Relaxed structures from a DFT study of the aqueous cleavage of the Si-N bond of Si(OH)3-NHSiH3 (a cluster model of silicon nitride) by F⁻; 3 further explicit waters

They can include metastable forms and fragments. Learned potentials proposed many of the starting structures.

The reactants' complex (1 F, 13 H, 1 N, 6 O and 2 Si atoms, charge -1, singlet), relaxed in B3LYP-D4 in a continuum of water:
23
pbc="F F F"
O 0.739 1.132 0.43
Si 1.069 -0.304 -0.286
O 1.294 -0.104 -1.902
O -0.135 -1.386 -0.009
N 2.489 -0.997 0.371
Si 2.627 -2.414 1.354
F -1.042 2.59 -0.69
O -0.457 1.649 -3.017
O -3.165 1.444 0.204
O -2.2 -0.69 1.563
H 0.047 1.727 0.01
H -1.242 1.215 -3.382
H -0.878 -1.126 0.6
H 3.37 -0.529 0.156
H 2.278 -3.661 0.623
H 4.038 -2.514 1.803
H 1.745 -2.349 2.548
H -1.894 -0.387 2.432
H -0.757 2.06 -2.155
H -2.36 1.933 -0.14
H -3.652 2.09 0.735
H -2.577 0.119 1.125
H 0.664 0.503 -2.372

The products' complex (1 F, 13 H, 1 N, 6 O and 2 Si atoms, charge -1, singlet), relaxed in B3LYP-D4 in a continuum of water:
23
pbc="F F F"
O 2.217 -1.211 0.028
Si 0.943 -1.557 1.011
O -0.442 -1.733 0.271
O 0.933 -0.516 2.285
N -0.573 1.74 1.702
Si 0.062 2.541 0.294
F 1.421 -2.94 1.743
O 1.688 -0.426 -2.531
O -0.791 -1.477 -2.29
O -2.612 -0.364 0.897
H 2.031 -0.917 -0.899
H -1.788 -0.89 0.661
H 0.431 0.335 2.13
H -0.691 2.319 2.535
H 0.262 1.513 -0.754
H -0.816 3.608 -0.263
H 1.362 3.157 0.657
H 0.761 -0.782 -2.561
H 1.584 0.538 -2.536
H -0.866 -2.363 -2.674
H -0.663 -1.623 -1.295
H -3.021 -0.151 0.046
H -1.433 1.199 1.541

An intermediate (1 F, 13 H, 1 N, 6 O and 2 Si atoms, charge -1, singlet), relaxed in B3LYP-D4 in a continuum of water:
23
pbc="F F F"
O -0.774 -1.296 -0.71
Si -1.005 -0.192 0.559
O 0.612 0.445 0.265
O -1.675 1.326 0.183
N -0.606 -0.636 2.19
Si 0.943 -0.505 2.929
F -2.634 -0.82 0.779
O 2.537 -0.02 -1.532
O 0.208 -0.325 -3.09
O -0.987 2.156 -2.419
H -1.523 -1.899 -0.813
H 0.704 1.38 0.491
H -2.639 1.342 0.272
H -1.339 -1.074 2.745
H 0.809 -1.039 4.314
H 1.442 0.892 3.049
H 2.011 -1.296 2.261
H 1.842 0.105 -0.827
H 2.951 -0.873 -1.33
H 1.132 -0.208 -2.78
H -0.218 -0.726 -2.295
H -1.242 1.925 -1.498
H -0.549 1.338 -2.745

An intermediate (1 F, 13 H, 1 N, 6 O and 2 Si atoms, charge -1, singlet), relaxed in B3LYP-D4 in a continuum of water:
23
pbc="F F F"
O -2.228 0.306 0.119
Si -0.71 0.885 0.56
O -0.493 1.393 2.15
O 0.563 0.641 -0.39
N -0.504 -1.016 1.391
Si -0.925 -2.395 0.335
F -1.097 2.483 0.033
O 2.238 2.613 -0.851
O 0.107 0.173 -2.95
O 2.344 -1.256 -0.155
H -2.76 0.961 -0.355
H -0.56 2.354 2.244
H 1.661 -0.515 -0.222
H -1.073 -1.037 2.244
H -0.108 -3.568 0.73
H -2.355 -2.698 0.553
H -0.662 -2.062 -1.076
H 0.468 -1.078 1.709
H 1.564 1.885 -0.673
H 0.259 0.347 -1.971
H -0.265 -0.72 -2.978
H 2.827 -1.075 0.665
H 1.71 3.381 -1.11
